Relaxed crystal structures

Cu2WO4 (Cmc21), relaxed in r2SCAN:
{"group": "Cmc2_1", "cell": {"a": 12.547, "b": 5.421, "c": 5.357}, "sites": [["Cu", "8b", 0.2494, 0.002, 0], ["W", "4a", 0, 0.2536, 0.4519], ["O", "4a", 0, 0.0284, 0.2042], ["O", "4a", 0, 0.4706, 0.7633], ["O", "8b", 0.1525, 0.249, 0.4892]]}

Cu2WO4 (C2/c), relaxed in r2SCAN:
{"group": "C2/c", "cell": {"a": 11.574, "b": 5.759, "c": 5.198, "beta": 98.85}, "sites": [["W", "4e", 0, 0.1799, 0.25], ["Cu", "8f", 0.2498, 0.5176, 0.458], ["O", "8f", 0.0919, 0.9085, 0.4829], ["O", "8f", 0.1072, 0.3771, 0.4004]]}

Cu2WO4 (C2/c), relaxed in r2SCAN:
{"group": "C2/c", "cell": {"a": 13.624, "b": 5.974, "c": 4.993, "beta": 120.01}, "sites": [["W", "4e", 0, 0.1769, 0.25], ["Cu", "8f", 0.2577, 0.3871, 0.7553], ["O", "8f", 0.0867, 0.9055, 0.5551], ["O", "8f", 0.1057, 0.3604, 0.5196]]}

Cu2WO4 (P2/c), relaxed in r2SCAN:
{"group": "P2/n", "cell": {"a": 11.821, "b": 6.003, "c": 4.993, "beta": 96.15}, "sites": [["W", "2e", 0.75, 0.07, 0.75], ["W", "2f", 0.75, 0.7184, 0.25], ["Cu", "2d", 0, 0, 0.5], ["Cu", "2b", 0, 0.5, 0.5], ["Cu", "4g", 0.0067, 0.2382, 1.0104], ["O", "4g", 0.8373, 0.7985, 0.9613], ["O", "4g", 0.8409, 0.9851, 0.4673], ["O", "4g", 0.8545, 0.2519, 0.9117], ["O", "4g", 0.8518, 0.5298, 0.4044]]}

Cu3W2O8 (P-1), relaxed in r2SCAN:
{"group": "P-1", "cell": {"a": 10.927, "b": 5.904, "c": 4.92, "alpha": 92.03, "beta": 82.04, "gamma": 103.12}, "sites": [["W", "2i", 0.2818, 0.053, 0.3355], ["W", "2i", 0.2824, 0.701, 0.8266], ["Cu", "2i", 0.4999, 0.6605, 0.247], ["Cu", "2i", 0.9959, 0.3567, 0.7626], ["Cu", "2i", 0.9942, 0.1368, 0.2578], ["O", "2i", 0.3923, 0.286, 0.4715], ["O", "2i", 0.3728, 0.8046, 0.4753], ["O", "2i", 0.3984, 0.5617, 0.9479], ["O", "2i", 0.3705, 0.0141, 0.9897], ["O", "2i", 0.1797, 0.9227, 0.6724], ["O", "2i", 0.1771, 0.7355, 0.166], ["O", "2i", 0.1659, 0.4603, 0.7347], ["O", "2i", 0.1644, 0.1898, 0.2457]]}

Cu2WO4 (Pbcn), relaxed in r2SCAN:
{"group": "Pbcn", "cell": {"a": 11.789, "b": 5.962, "c": 5.037}, "sites": [["W", "4c", 0, 0.1759, 0.25], ["Cu", "8d", 0.258, 0.3868, 0.4077], ["O", "8d", 0.0867, 0.9067, 0.439], ["O", "8d", 0.1067, 0.3609, 0.3674]]}

Cu2WO4 (C2), relaxed in r2SCAN:
{"group": "C2", "cell": {"a": 23.809, "b": 5.021, "c": 5.964, "beta": 98.27}, "sites": [["W", "4c", 0.1241, 0.2482, -0.0022], ["W", "4c", 0.1257, 0.75, 0.3511], ["Cu", "2a", 0, 0.9227, 0], ["Cu", "2b", 0, 0.9153, 0.5], ["Cu", "4c", 0.0053, 0.4086, 0.2505], ["Cu", "4c", 0.2542, 0.5907, 0.6461], ["Cu", "4c", 0.2538, 0.0891, 0.8712], ["O", "4c", 0.0822, 0.4383, 0.2495], ["O", "4c", 0.0794, 0.9402, 0.0588], ["O", "4c", 0.0708, 0.3709, 0.7834], ["O", "4c", 0.0751, 0.8793, 0.5131], ["O", "4c", 0.1681, 0.5595, 0.1031], ["O", "4c", 0.1685, 0.0596, 0.2886], ["O", "4c", 0.1792, 0.6305, 0.5648], ["O", "4c", 0.1774, 0.129, 0.8438]]}
